Relaxed structures from a DFT study of these cases:
- tetraisopropoxohafnium adsorbed on a full inhibitor layer of acetic acid (bound by AcOH → C2H3O2* + ½ H2; 7.4 per nm²) on bare W(110)
- the reaction Hf(OiPr)4 → C12H27HfO4* + H* (by C-H scission; Hf(OiPr)4 = tetraisopropoxohafnium) at a full inhibitor layer of acetic acid (bound by AcOH → C2H3O2* + ½ H2; 7.4 per nm²) on bare W(110)
- the reaction [C2H3O2]* + Hf(OiPr)4 → OiPr* + [C2H3O2]Hf(OiPr)3* (Hf(OiPr)4 = tetraisopropoxohafnium) at a full inhibitor layer of acetic acid (bound by AcOH → C2H3O2* + ½ H2; 7.4 per nm²) on bare W(110)
- the reaction Hf(OiPr)4 → Hf(OiPr)3* + OiPr* (Hf(OiPr)4 = tetraisopropoxohafnium) at a full inhibitor layer of acetic acid (bound by AcOH → C2H3O2* + ½ H2; 7.4 per nm²) on bare W(110)
- tetraisopropoxohafnium adsorbed on a full inhibitor layer of acetic acid (bound by AcOH → C2H3O2* + ½ H2; 7.4 per nm²), less one molecule per cell, on bare W(110)
- the reaction Hf(OiPr)4 → C12H27HfO4* + H* (by C-H scission; Hf(OiPr)4 = tetraisopropoxohafnium) at a full inhibitor layer of acetic acid (bound by AcOH → C2H3O2* + ½ H2; 7.4 per nm²), less one molecule per cell, on bare W(110)
- the reaction Hf(OiPr)4 → Hf(OiPr)3* + OiPr* (Hf(OiPr)4 = tetraisopropoxohafnium) at a full inhibitor layer of acetic acid (bound by AcOH → C2H3O2* + ½ H2; 7.4 per nm²), less one molecule per cell, on bare W(110)
- the reaction [C2H3O2]* + Hf(OiPr)4 → OiPr* + [C2H3O2]Hf(OiPr)3* (Hf(OiPr)4 = tetraisopropoxohafnium) at a full inhibitor layer of acetic acid (bound by AcOH → C2H3O2* + ½ H2; 7.4 per nm²), less one molecule per cell, on bare W(110)

They can include metastable forms and reference structures, such as a clean host or a free molecule. Learned potentials proposed many of the starting structures, and made any amorphous part.

A slab (C34H61HfO26W84), relaxed in r2SCAN+rVV10 with the first 42 atoms held:
206
Lattice="12.9382 0 0 -5.9863 11.47 0 0 0 32.5" pbc="T T F"
W 3.862 0.273 6
W 11.586 0.819 6
W 6.373 1.365 6
W 1.159 1.912 6
W 8.883 2.458 6
W 3.669 3.004 6
W -1.545 3.55 6
W 6.179 4.096 6
W 0.965 4.643 6
W 8.69 5.189 6
W 3.476 5.735 6
W -1.738 6.281 6
W 5.986 6.827 6
W 0.772 7.374 6
W 8.497 7.92 6
W 3.283 8.466 6
W -1.931 9.012 6
W 5.793 9.558 6
W 0.579 10.104 6
W -4.635 10.651 6
W 3.09 11.197 6
W 0 0 8.235
W 7.724 0.546 8.235
W 2.51 1.092 8.235
W 10.235 1.639 8.235
W 5.021 2.185 8.235
W -0.193 2.731 8.235
W 7.531 3.277 8.235
W 2.317 3.823 8.235
W 10.042 4.37 8.235
W 4.828 4.916 8.235
W -0.386 5.462 8.235
W 7.338 6.008 8.235
W 2.124 6.554 8.235
W -3.09 7.101 8.235
W 4.635 7.647 8.235
W -0.579 8.193 8.235
W 7.145 8.739 8.235
W 1.931 9.285 8.235
W -3.283 9.832 8.235
W 4.441 10.378 8.235
W -0.772 10.924 8.235
W -1.553 3.553 10.449
W -1.929 9.012 10.448
W 3.857 0.275 10.464
W 11.586 0.813 10.457
W 6.371 1.365 10.481
W 1.158 1.918 10.458
W 8.882 2.454 10.459
W 3.673 3.013 10.469
W 6.171 4.092 10.477
W 0.974 4.641 10.464
W 8.68 5.191 10.456
W 3.482 5.731 10.47
W -1.729 6.286 10.455
W 5.977 6.824 10.473
W 0.776 7.37 10.477
W 8.501 7.92 10.455
W 3.283 8.463 10.468
W 5.797 9.563 10.473
W 0.579 10.106 10.46
W -4.628 10.651 10.459
W 3.089 11.194 10.455
W -0.215 2.734 12.629
W 10.038 4.369 12.634
W 12.924 0.023 12.658
W 7.729 0.52 12.682
W 2.528 1.084 12.663
W 10.194 1.658 12.664
W 5.026 2.179 12.689
W 7.515 3.266 12.67
W 2.293 3.834 12.689
W -0.4 5.475 12.655
W 7.359 5.979 12.653
W 2.142 6.542 12.682
W -3.096 7.121 12.655
W 4.669 7.653 12.675
W -0.583 8.185 12.68
W 7.156 8.762 12.652
W 1.972 9.258 12.66
W -3.291 9.827 12.678
W 4.443 10.405 12.68
W -0.754 10.89 12.652
W 4.813 4.928 12.783
O 12.719 0.016 14.728
O 2.536 0.839 14.74
O 10.15 1.951 14.743
O -0.125 2.845 14.7
O 7.338 3.109 14.74
O 1.939 3.659 14.735
O 9.981 4.17 14.704
O -0.432 5.684 14.725
O 7.639 6.052 14.699
O -3.276 6.971 14.711
O 6.979 8.686 14.717
O 2.058 9.014 14.726
O -3.27 10.085 14.736
O -0.549 10.886 14.714
O 7.506 0.242 14.766
O 5.291 2.234 14.767
O 4.84 4.99 14.758
O 2.255 6.798 14.774
O -0.622 7.905 14.756
O 4.917 7.857 14.765
O 4.656 10.678 14.757
C 10.012 3.067 15.323
C 0.898 3.25 15.323
C 8.647 6.5 15.311
C -0.585 6.782 15.339
C 2.277 7.93 15.343
C 5.942 8.315 15.35
C -3.326 11.197 15.335
C 0.525 11.16 15.328
C 5.653 11.21 15.33
C 6.339 2.636 15.359
C 4.863 5.028 16.057
H 3.607 3.319 16.315
H 2.842 4.866 16.577
O 5.717 5.61 16.715
C 11.549 0.121 16.773
H 11.647 1.203 16.82
C 6.434 2.529 16.85
C 9.859 3.122 16.81
C 0.835 3.238 16.82
C 3.755 4.302 16.755
C 8.656 6.523 16.802
C -0.704 6.72 16.827
C 2.588 8.009 16.803
C 5.946 8.476 16.836
H 0.312 9.712 16.831
C 0.591 10.764 16.768
C -3.234 11.189 16.826
H 9.02 3.773 17.049
H 2.996 8.992 17.023
H 7.281 1.891 17.101
H -0.105 2.805 17.145
H -1.384 5.911 17.093
H 3.302 7.232 17.073
H 8.709 7.566 17.122
H 5.092 9.077 17.139
H -2.443 10.507 17.138
H 2.946 0.72 17.207
H 9.69 2.134 17.226
H 1.663 2.666 17.234
H 0.909 4.255 17.206
H 9.552 6.03 17.171
H 7.758 6.056 17.195
H -1.056 7.664 17.239
H 6.868 8.96 17.151
H -4.178 10.821 17.241
H 1.589 10.909 17.171
H 4.607 11.295 17.198
H 5.521 2.11 17.266
H 6.61 3.516 17.278
H 10.757 3.558 17.256
H 0.265 6.477 17.267
H 5.854 7.498 17.302
H 6.384 11.16 17.346
H 1.691 7.882 17.41
H -0.131 11.324 17.363
H 3.972 4.247 17.821
H -2.839 8.699 18.333
H 8.763 0.559 18.594
H 1.965 5.785 18.552
H 3.886 9.788 19.171
H -2.067 6.617 19.442
C -2.626 8.704 19.41
C 1.876 5.979 19.629
O -1.299 9.159 19.576
C 8.749 0.823 19.653
H 3.833 6.88 19.7
H -3.431 10.681 19.721
H 7.866 1.435 19.84
H 0.067 4.819 19.822
H 9.155 6.905 19.769
O 1.196 7.201 19.788
H 9.64 1.416 19.872
C -2.774 7.286 19.939
H -4.621 9.379 19.908
H 1.552 3.894 20.101
H 3.828 5.156 20.082
C -3.583 9.667 20.091
C 3.277 6.09 20.206
C 3.922 10.127 20.21
C 1.066 4.859 20.26
O 1.53 10.334 20.259
H 4.866 10.652 20.371
Hf 0.38 8.799 20.477
C 2.733 11.031 20.497
H 3.902 9.245 20.854
H -2.572 7.264 21.014
H -3.41 9.664 21.17
H 0.966 5.027 21.335
H 3.223 6.324 21.273
H 2.754 11.318 21.559
O 0.061 8.539 22.348
H -1.5 10.505 23.26
H -2.358 8.115 23.423
H 0.2 10.852 23.614
C -0.32 8.757 23.684
H -1.237 6.811 23.846
C -0.651 10.227 23.888
C -1.49 7.855 24.034
H 0.536 8.492 24.321
H -0.91 10.43 24.929
H -1.764 7.963 25.085

A slab (C34H61HfO26W84), relaxed in r2SCAN+rVV10 with the first 42 atoms held:
206
Lattice="12.9382 0 0 -5.9863 11.47 0 0 0 32.5" pbc="T T F"
W 3.862 0.273 6
W 11.586 0.819 6
W 6.373 1.365 6
W 1.159 1.912 6
W 8.883 2.458 6
W 3.669 3.004 6
W -1.545 3.55 6
W 6.179 4.096 6
W 0.965 4.643 6
W 8.69 5.189 6
W 3.476 5.735 6
W -1.738 6.281 6
W 5.986 6.827 6
W 0.772 7.374 6
W 8.497 7.92 6
W 3.283 8.466 6
W -1.931 9.012 6
W 5.793 9.558 6
W 0.579 10.104 6
W -4.635 10.651 6
W 3.09 11.197 6
W 0 0 8.235
W 7.724 0.546 8.235
W 2.51 1.092 8.235
W 10.235 1.639 8.235
W 5.021 2.185 8.235
W -0.193 2.731 8.235
W 7.531 3.277 8.235
W 2.317 3.823 8.235
W 10.042 4.37 8.235
W 4.828 4.916 8.235
W -0.386 5.462 8.235
W 7.338 6.008 8.235
W 2.124 6.554 8.235
W -3.09 7.101 8.235
W 4.635 7.647 8.235
W -0.579 8.193 8.235
W 7.145 8.739 8.235
W 1.931 9.285 8.235
W -3.283 9.832 8.235
W 4.441 10.378 8.235
W -0.772 10.924 8.235
W -1.929 9.011 10.448
W 3.856 0.275 10.464
W 11.586 0.814 10.457
W 6.37 1.365 10.48
W 1.159 1.918 10.459
W 8.881 2.455 10.459
W 3.673 3.014 10.47
W -1.554 3.553 10.45
W 6.171 4.092 10.479
W 0.973 4.641 10.464
W 8.68 5.191 10.458
W 3.483 5.731 10.472
W -1.729 6.286 10.455
W 5.977 6.823 10.474
W 0.777 7.37 10.476
W 8.5 7.919 10.455
W 3.283 8.463 10.467
W 5.796 9.563 10.473
W 0.579 10.106 10.459
W -4.628 10.652 10.458
W 3.089 11.195 10.455
W -0.215 2.735 12.631
W 10.038 4.369 12.639
W -0.757 10.889 12.647
W -0.011 0.024 12.654
W 7.726 0.522 12.679
W 2.529 1.084 12.668
W 10.194 1.657 12.663
W 5.024 2.179 12.69
W 7.514 3.267 12.671
W 2.293 3.835 12.692
W -0.4 5.475 12.657
W 7.36 5.98 12.659
W 2.142 6.544 12.681
W -3.095 7.121 12.656
W 4.668 7.654 12.675
W -0.582 8.186 12.679
W 7.155 8.761 12.653
W 1.972 9.26 12.657
W -3.293 9.827 12.676
W 4.443 10.404 12.679
W 4.813 4.926 12.784
O 12.729 0.013 14.719
O 2.532 0.83 14.749
O 10.148 1.943 14.742
O -0.126 2.847 14.703
O 7.336 3.111 14.741
O 1.938 3.66 14.738
O 9.981 4.163 14.713
O -0.426 5.688 14.728
O 7.645 6.06 14.707
O -3.271 6.979 14.713
O 6.971 8.688 14.722
O 2.059 9.022 14.724
O -3.281 10.077 14.73
O -0.557 10.889 14.706
O 7.497 0.246 14.757
O 5.29 2.234 14.77
O 4.841 4.991 14.758
O 2.252 6.805 14.768
O -0.614 7.907 14.753
O 4.911 7.855 14.763
O 4.664 10.68 14.757
C 10.007 3.057 15.326
C 0.896 3.253 15.326
C 8.651 6.516 15.317
C -0.569 6.787 15.341
C 2.27 7.937 15.34
C -3.343 11.185 15.338
C 0.517 11.164 15.319
C 5.665 11.208 15.326
C 6.338 2.635 15.36
C 5.933 8.316 15.351
C 4.865 5.025 16.058
H 3.597 3.324 16.322
H 2.843 4.879 16.581
O 5.725 5.598 16.716
C 11.576 0.119 16.769
H 11.654 1.202 16.813
C 9.844 3.101 16.813
C 0.836 3.24 16.823
C 3.753 4.308 16.758
C 8.663 6.547 16.81
C -0.685 6.73 16.83
C 2.568 8.002 16.802
C 5.926 8.472 16.838
H 0.29 9.721 16.827
C 0.585 10.768 16.756
C -3.263 11.148 16.83
C 6.437 2.524 16.851
H 8.992 3.737 17.049
H 7.274 1.87 17.097
H -0.11 2.821 17.15
H -1.489 6.043 17.09
H 3.311 7.247 17.053
H 8.874 7.569 17.132
H 2.93 8.993 17.061
H 5.082 9.092 17.133
H -2.356 10.616 17.119
H 1.587 10.9 17.148
H 9.685 2.107 17.222
H 1.657 2.652 17.231
H 0.932 4.253 17.215
H 9.475 5.921 17.176
H 7.713 6.2 17.203
H 6.856 8.93 17.167
H -4.113 10.585 17.225
H 4.647 11.274 17.209
H 2.729 0.681 17.25
H 5.519 2.12 17.27
H 6.633 3.508 17.278
H 10.732 3.549 17.268
H 0.232 6.321 17.26
H 5.804 7.495 17.299
H -0.881 7.712 17.255
H 6.43 11.175 17.326
H 1.668 7.811 17.391
H -0.125 11.339 17.356
H 3.969 4.252 17.824
H -2.597 8.713 18.4
H 8.893 0.177 18.473
H 2.221 5.908 18.673
H 3.92 7.619 19.356
H 4.519 5.968 19.532
C -2.296 8.761 19.456
O -0.941 9.154 19.491
C 2.776 11.452 19.549
H -1.813 6.658 19.569
H 7.038 1.269 19.689
C 2.368 6.17 19.729
O 2.009 10.282 19.678
H 4.641 10.38 19.719
H -3.006 10.784 19.706
C 3.787 6.686 19.907
H 10.765 0.652 20.014
H 8.574 2.089 20.015
H -3.495 7.036 19.989
O 1.443 7.186 20.05
C -2.461 7.38 20.071
H -4.209 9.542 20.1
C 8.018 1.159 20.157
C -3.149 9.803 20.159
C 4.147 11.244 20.168
H 2.757 4.124 20.295
H 1.056 4.607 20.426
Hf 0.783 8.964 20.359
C 2.085 4.939 20.571
H 3.985 6.878 20.965
H -2.191 7.41 21.131
H 7.876 0.996 21.229
H -2.864 9.864 21.213
H 4.049 11.067 21.242
H 2.232 5.165 21.63
O 0.558 9.206 22.249
H 1.491 7.008 23.428
H -1.016 7.456 23.535
C 0.55 8.93 23.628
H 2.628 8.346 23.658
H -1.596 9.116 23.753
C 1.659 7.947 23.961
C -0.817 8.407 24.035
H 0.739 9.876 24.155
H 1.69 7.738 25.033
H -0.867 8.246 25.114

A slab (C22H33O22W84), relaxed in r2SCAN+rVV10 with the first 42 atoms held:
161
Lattice="12.9382 0 0 -5.9863 11.47 0 0 0 25" pbc="T T F"
W 3.862 0.273 6
W 11.586 0.819 6
W 6.373 1.365 6
W 1.159 1.912 6
W 8.883 2.458 6
W 3.669 3.004 6
W -1.545 3.55 6
W 6.179 4.096 6
W 0.965 4.643 6
W 8.69 5.189 6
W 3.476 5.735 6
W -1.738 6.281 6
W 5.986 6.827 6
W 0.772 7.374 6
W 8.497 7.92 6
W 3.283 8.466 6
W -1.931 9.012 6
W 5.793 9.558 6
W 0.579 10.104 6
W -4.635 10.651 6
W 3.09 11.197 6
W 0 0 8.235
W 7.724 0.546 8.235
W 2.51 1.092 8.235
W 10.235 1.639 8.235
W 5.021 2.185 8.235
W -0.193 2.731 8.235
W 7.531 3.277 8.235
W 2.317 3.823 8.235
W 10.042 4.37 8.235
W 4.828 4.916 8.235
W -0.386 5.462 8.235
W 7.338 6.008 8.235
W 2.124 6.554 8.235
W -3.09 7.101 8.235
W 4.635 7.647 8.235
W -0.579 8.193 8.235
W 7.145 8.739 8.235
W 1.931 9.285 8.235
W -3.283 9.832 8.235
W 4.441 10.378 8.235
W -0.772 10.924 8.235
W -1.554 3.552 10.449
W -1.928 9.011 10.448
W 3.857 0.274 10.466
W 11.586 0.813 10.457
W 6.37 1.365 10.481
W 1.159 1.917 10.459
W 8.881 2.455 10.458
W 3.673 3.013 10.469
W 6.171 4.092 10.478
W 0.974 4.64 10.464
W 8.68 5.192 10.457
W 3.483 5.731 10.47
W -1.729 6.285 10.455
W 5.977 6.824 10.474
W 0.777 7.371 10.477
W 8.501 7.92 10.454
W 3.282 8.463 10.468
W 5.796 9.563 10.473
W 0.579 10.106 10.461
W -4.628 10.652 10.46
W 3.089 11.194 10.454
W -0.216 2.734 12.631
W 10.038 4.367 12.638
W 12.923 0.024 12.659
W 7.73 0.522 12.679
W 2.528 1.08 12.668
W 10.195 1.659 12.662
W 5.023 2.181 12.69
W 7.513 3.269 12.67
W 2.295 3.831 12.69
W -0.399 5.474 12.654
W 7.363 5.982 12.658
W 2.143 6.543 12.682
W -3.094 7.121 12.653
W 4.668 7.654 12.673
W -0.581 8.186 12.68
W 7.156 8.763 12.652
W 1.971 9.257 12.663
W -3.29 9.826 12.678
W 4.441 10.404 12.676
W -0.753 10.888 12.654
W 4.811 4.927 12.784
O 12.711 0.016 14.73
O 2.527 0.825 14.746
O 10.148 1.946 14.74
O -0.123 2.846 14.7
O 7.33 3.117 14.74
O 1.949 3.641 14.734
O 9.979 4.164 14.709
O -0.431 5.681 14.724
O 7.652 6.067 14.705
O -3.264 6.982 14.708
O 6.97 8.689 14.718
O 2.057 9.014 14.733
O -3.268 10.073 14.738
O -0.542 10.895 14.72
O 7.513 0.254 14.762
O 5.282 2.243 14.771
O 4.834 4.996 14.753
O 2.252 6.798 14.772
O -0.62 7.902 14.758
O 4.91 7.855 14.761
O 4.648 10.677 14.752
C 10.005 3.059 15.323
C 0.906 3.235 15.323
C 8.656 6.525 15.315
C -0.588 6.778 15.338
C 2.268 7.928 15.347
C 5.933 8.315 15.348
C -3.336 11.182 15.34
C 0.53 11.183 15.328
C 5.642 11.211 15.328
C 6.328 2.651 15.361
C 4.859 5.064 16.054
H 3.578 3.4 16.401
H 2.812 4.962 16.508
O 5.75 5.605 16.694
C 11.532 0.122 16.77
H 11.661 1.2 16.823
C 9.838 3.103 16.809
C 0.857 3.196 16.819
C 3.715 4.415 16.767
C 8.673 6.564 16.807
C -0.726 6.706 16.825
C 2.56 7.995 16.814
C 5.929 8.473 16.833
H 0.398 9.745 16.846
C 0.593 10.815 16.777
C -3.276 11.181 16.834
C 6.42 2.561 16.852
H 9 3.757 17.045
H 7.254 1.91 17.113
H -0.104 2.813 17.146
H -1.443 5.925 17.073
H 3.271 7.218 17.089
H 8.895 7.585 17.124
H 2.961 8.976 17.052
H 5.088 9.095 17.129
H 3.247 0.592 17.185
H 9.66 2.112 17.216
H 1.654 2.558 17.203
H 1.006 4.193 17.232
H 9.481 5.932 17.171
H 7.724 6.226 17.206
H -1.05 7.659 17.237
H 6.86 8.93 17.158
H -2.797 10.271 17.189
H 1.567 11.044 17.202
H -4.295 11.225 17.23
H 4.577 11.319 17.183
H 5.498 2.167 17.273
H 6.616 3.55 17.265
H 10.734 3.53 17.267
H 0.227 6.412 17.267
H 5.805 7.498 17.298
H 6.346 11.134 17.35
H -0.192 11.327 17.333
H 1.649 7.856 17.397
H 3.894 4.439 17.841

A slab (C32H58HfO24W84), relaxed in r2SCAN+rVV10 with the first 42 atoms held:
199
Lattice="12.9382 0 0 -5.9863 11.47 0 0 0 32.5" pbc="T T F"
W 3.862 0.273 6
W 11.586 0.819 6
W 6.373 1.365 6
W 1.159 1.912 6
W 8.883 2.458 6
W 3.669 3.004 6
W -1.545 3.55 6
W 6.179 4.096 6
W 0.965 4.643 6
W 8.69 5.189 6
W 3.476 5.735 6
W -1.738 6.281 6
W 5.986 6.827 6
W 0.772 7.374 6
W 8.497 7.92 6
W 3.283 8.466 6
W -1.931 9.012 6
W 5.793 9.558 6
W 0.579 10.104 6
W -4.635 10.651 6
W 3.09 11.197 6
W 0 0 8.235
W 7.724 0.546 8.235
W 2.51 1.092 8.235
W 10.235 1.639 8.235
W 5.021 2.185 8.235
W -0.193 2.731 8.235
W 7.531 3.277 8.235
W 2.317 3.823 8.235
W 10.042 4.37 8.235
W 4.828 4.916 8.235
W -0.386 5.462 8.235
W 7.338 6.008 8.235
W 2.124 6.554 8.235
W -3.09 7.101 8.235
W 4.635 7.647 8.235
W -0.579 8.193 8.235
W 7.145 8.739 8.235
W 1.931 9.285 8.235
W -3.283 9.832 8.235
W 4.441 10.378 8.235
W -0.772 10.924 8.235
W 3.858 0.274 10.467
W 11.59 0.816 10.468
W 6.376 1.365 10.486
W 1.157 1.92 10.472
W 8.887 2.456 10.466
W 3.671 3.006 10.458
W -1.552 3.547 10.467
W 6.179 4.088 10.468
W 0.968 4.639 10.469
W 8.684 5.19 10.462
W 3.478 5.734 10.468
W -1.736 6.283 10.464
W 5.973 6.812 10.45
W 0.772 7.37 10.48
W 8.495 7.922 10.457
W 3.278 8.466 10.461
W -1.93 9.013 10.451
W 5.797 9.562 10.463
W 0.577 10.109 10.462
W -4.62 10.672 10.454
W 3.093 11.195 10.456
W 7.155 8.748 12.535
W 12.93 0.001 12.677
W 7.734 0.536 12.688
W 2.53 1.081 12.677
W 10.217 1.642 12.677
W 5.011 2.202 12.689
W -0.181 2.722 12.676
W 7.512 3.292 12.673
W 2.317 3.839 12.69
W 10.037 4.357 12.671
W 4.811 4.935 12.681
W -0.413 5.468 12.666
W 7.348 6.01 12.656
W 2.118 6.553 12.676
W -3.107 7.113 12.656
W 4.677 7.652 12.661
W -0.592 8.191 12.681
W 1.957 9.273 12.656
W -3.293 9.829 12.684
W 4.449 10.369 12.681
W -0.76 10.901 12.656
O 7.303 3.224 14.748
O -0.462 5.682 14.74
O -3.287 6.999 14.736
O 1.968 9.052 14.72
O -0.567 10.961 14.715
O 7.485 0.333 14.777
O 2.517 0.82 14.757
O 10.241 1.893 14.753
O 5.236 2.384 14.776
O 0.041 2.843 14.76
O 2.102 3.702 14.757
O 10 4.112 14.758
O 4.89 5.23 14.751
O 7.541 6.285 14.755
O 2.15 6.831 14.769
O 4.806 7.462 14.765
O -0.654 7.905 14.765
O -3.296 10.064 14.764
O 4.635 10.477 14.753
O 6.737 11.227 14.769
C 8.587 6.696 15.341
C -0.63 6.78 15.346
C 2.115 7.963 15.342
C 0.484 11.296 15.338
C 6.256 2.856 15.358
C 10.107 3 15.351
C 1.084 3.25 15.353
C 4.894 6.343 15.353
C 5.68 10.843 15.357
C -3.357 11.18 15.357
C 10.097 2.976 16.848
C 1.103 3.199 16.849
C 5.027 6.31 16.844
C -0.802 6.712 16.832
C 8.53 6.891 16.825
C 2.275 8.051 16.824
C 0.476 11.058 16.814
C 6.264 2.98 16.851
C 5.696 10.788 16.853
C -3.315 11.191 16.853
H 3.092 8.74 17.046
H 0.06 10.067 16.997
H 6.685 3.945 17.127
H 5.99 5.867 17.092
H -1.573 5.974 17.061
H 7.645 7.481 17.069
H 3.156 0.631 17.205
H 9.547 2.101 17.197
H 0.726 2.234 17.189
H 11.128 2.894 17.204
H 2.115 3.359 17.217
H 9.656 3.888 17.247
H 0.445 3.98 17.241
H -3.517 7.4 17.18
H -1.076 7.684 17.239
H 6.475 10.097 17.183
H -2.792 10.309 17.22
H 4.733 10.458 17.236
H 1.477 11.131 17.23
H -4.339 11.179 17.238
H 5.8 0.308 17.299
H 11.923 0.306 17.254
H 6.917 2.214 17.274
H 5.26 2.874 17.258
H 4.252 5.666 17.265
H 8.43 5.926 17.329
H 0.129 6.374 17.293
H 2.476 7.079 17.258
H 4.965 7.307 17.275
H 1.38 8.47 17.283
H 9.196 0.129 18.387
H 2.188 5.487 18.49
H 7.395 8.796 18.948
H 6.877 6.303 19.344
C 3.183 11.407 19.469
H 7.04 0.25 19.638
H 4.336 4.97 19.625
C 2.263 5.572 19.584
O 3.054 10.015 19.647
H 5.33 11.342 19.668
H 3.192 3.624 19.783
H 0.139 5.869 19.831
H 10.625 1.491 19.874
H 8.007 1.721 19.851
H 0.647 4.172 19.902
O 2.561 6.912 19.893
C 7.596 8.902 20.016
C 10.473 0.429 20.079
C 7.963 0.649 20.06
C 3.384 4.663 20.062
C 0.919 5.192 20.184
H -4.272 8.759 20.182
H 7.331 9.917 20.317
C 7.115 6.455 20.399
H 8.176 6.244 20.551
O 5.412 8.12 20.595
Hf 3.518 8.412 20.631
C 6.783 7.884 20.799
H 6.531 5.748 20.989
H 7.939 0.506 21.143
H 10.456 0.285 21.163
H 3.469 4.717 21.151
H 0.964 5.253 21.274
H 6.992 8.012 21.871
O 3.004 8.648 22.467
H 0.573 7.568 22.691
H 0.797 10.121 22.757
H 1.766 6.573 23.541
C 1.212 7.512 23.577
C 2.169 8.692 23.598
C 1.436 10.023 23.638
H 2.147 10.849 23.642
H 0.576 7.507 24.464
H 2.812 8.614 24.486
H 0.811 10.098 24.53

A slab (C32H58HfO24W84), relaxed in r2SCAN+rVV10 with the first 42 atoms held:
199
Lattice="12.9382 0 0 -5.9863 11.47 0 0 0 32.5" pbc="T T F"
W 3.862 0.273 6
W 11.586 0.819 6
W 6.373 1.365 6
W 1.159 1.912 6
W 8.883 2.458 6
W 3.669 3.004 6
W -1.545 3.55 6
W 6.179 4.096 6
W 0.965 4.643 6
W 8.69 5.189 6
W 3.476 5.735 6
W -1.738 6.281 6
W 5.986 6.827 6
W 0.772 7.374 6
W 8.497 7.92 6
W 3.283 8.466 6
W -1.931 9.012 6
W 5.793 9.558 6
W 0.579 10.104 6
W -4.635 10.651 6
W 3.09 11.197 6
W 0 0 8.235
W 7.724 0.546 8.235
W 2.51 1.092 8.235
W 10.235 1.639 8.235
W 5.021 2.185 8.235
W -0.193 2.731 8.235
W 7.531 3.277 8.235
W 2.317 3.823 8.235
W 10.042 4.37 8.235
W 4.828 4.916 8.235
W -0.386 5.462 8.235
W 7.338 6.008 8.235
W 2.124 6.554 8.235
W -3.09 7.101 8.235
W 4.635 7.647 8.235
W -0.579 8.193 8.235
W 7.145 8.739 8.235
W 1.931 9.285 8.235
W -3.283 9.832 8.235
W 4.441 10.378 8.235
W -0.772 10.924 8.235
W 3.858 0.274 10.468
W 11.591 0.816 10.468
W 6.375 1.365 10.484
W 1.157 1.919 10.47
W 8.887 2.456 10.467
W 3.67 3.006 10.46
W -1.553 3.548 10.467
W 6.179 4.088 10.468
W 0.967 4.639 10.468
W 8.684 5.189 10.463
W 3.477 5.735 10.469
W -1.735 6.283 10.464
W 5.974 6.811 10.45
W 0.772 7.369 10.48
W 8.495 7.922 10.457
W 3.278 8.465 10.463
W -1.928 9.014 10.454
W 5.798 9.561 10.462
W 0.578 10.109 10.464
W -4.62 10.67 10.453
W 3.092 11.194 10.458
W 7.156 8.747 12.533
W 7.733 0.536 12.686
W 2.529 1.079 12.677
W 10.218 1.642 12.678
W 5.012 2.201 12.687
W -0.182 2.721 12.673
W 7.51 3.293 12.675
W 2.314 3.838 12.69
W 10.037 4.357 12.673
W 4.81 4.937 12.684
W -0.412 5.466 12.667
W 7.346 6.012 12.657
W 2.116 6.552 12.679
W -3.106 7.112 12.655
W 4.677 7.654 12.66
W -0.59 8.189 12.683
W 1.957 9.27 12.663
W -3.292 9.828 12.684
W 4.45 10.369 12.682
W -0.758 10.901 12.659
W 6.947 11.468 12.674
O -0.464 5.676 14.74
O -3.285 6.997 14.734
O 1.971 9.045 14.73
O -0.561 10.965 14.722
O 7.49 0.339 14.77
O 2.52 0.82 14.753
O 10.237 1.889 14.755
O 5.229 2.386 14.773
O 0.035 2.83 14.752
O 7.296 3.226 14.75
O 2.096 3.688 14.757
O 9.994 4.108 14.759
O 4.885 5.238 14.756
O 7.542 6.288 14.758
O 2.147 6.824 14.775
O 4.801 7.47 14.761
O -0.656 7.898 14.769
O -3.288 10.065 14.766
O 4.646 10.473 14.757
O 6.749 11.218 14.765
C 1.081 3.224 15.348
C 8.589 6.697 15.341
C -0.635 6.773 15.347
C 0.489 11.312 15.339
C 6.246 2.86 15.357
C 10.1 2.995 15.353
C 4.888 6.353 15.353
C 2.107 7.953 15.351
C 5.698 10.825 15.357
C -3.347 11.182 15.356
C 6.244 2.996 16.849
C 1.102 3.148 16.842
C 5.025 6.335 16.843
C -0.82 6.698 16.832
C 8.539 6.892 16.825
C 2.237 8.034 16.839
C 0.489 11.106 16.819
C 10.08 2.988 16.85
C 5.731 10.757 16.851
C -3.285 11.207 16.852
H -1.611 5.977 17.046
H 0.101 10.109 17.027
H 6.575 3.999 17.114
H 6.014 5.95 17.089
H 7.67 7.503 17.075
H 3.045 8.724 17.088
H 3.29 0.594 17.178
H 9.85 1.989 17.219
H 0.595 2.241 17.174
H 2.128 3.167 17.202
H 11.066 3.286 17.218
H 9.347 3.706 17.218
H 0.564 4.009 17.247
H -3.497 7.382 17.177
H -1.076 7.672 17.243
H 6.629 10.226 17.174
H -2.857 10.28 17.229
H 4.846 10.257 17.239
H 1.49 11.219 17.225
H -4.297 11.324 17.25
H 5.799 0.349 17.294
H 11.769 0.302 17.255
H 6.962 2.295 17.28
H 5.251 2.811 17.256
H 4.289 5.656 17.274
H 8.421 5.93 17.328
H 0.098 6.334 17.299
H 2.432 7.062 17.279
H 4.912 7.332 17.264
H 1.327 8.448 17.272
H 2.362 5.244 18.404
H 3.224 11.165 18.449
H 6.94 8.633 18.992
H 6.774 6.078 19.313
H 4.496 4.473 19.424
H 3.245 3.22 19.534
C 2.479 5.246 19.497
C 3.244 10.989 19.534
O 3.459 9.612 19.735
H 1.102 10.783 19.697
H 5.344 11.443 19.718
H 0.762 3.964 19.802
H 0.398 5.7 19.845
H -4.409 8.615 19.779
H 7.671 0.973 19.906
H 10.27 1.38 19.918
C 3.534 4.218 19.874
O 2.901 6.53 19.88
C 7.454 8.686 19.955
C 10.38 0.314 20.131
C 1.13 4.94 20.126
H 8.343 6.05 20.141
C 1.902 11.394 20.12
C 7.269 6.189 20.281
H 7.236 9.657 20.404
Hf 3.708 8.017 20.793
H 6.898 5.408 20.947
C 6.966 7.563 20.856
H 3.658 4.191 20.96
O 5.582 7.691 21.057
H 10.404 0.178 21.216
H 1.22 4.933 21.215
H 1.91 11.253 21.204
H 7.455 7.654 21.836
O 2.902 8.254 22.515
H 0.627 6.939 22.975
H 0.602 9.498 23.032
H 1.994 6.068 23.69
C 2.188 8.217 23.723
C 1.355 6.948 23.789
C 1.333 9.468 23.844
H 1.955 10.362 23.782
H 2.919 8.207 24.544
H 0.819 6.881 24.738
H 0.797 9.483 24.795
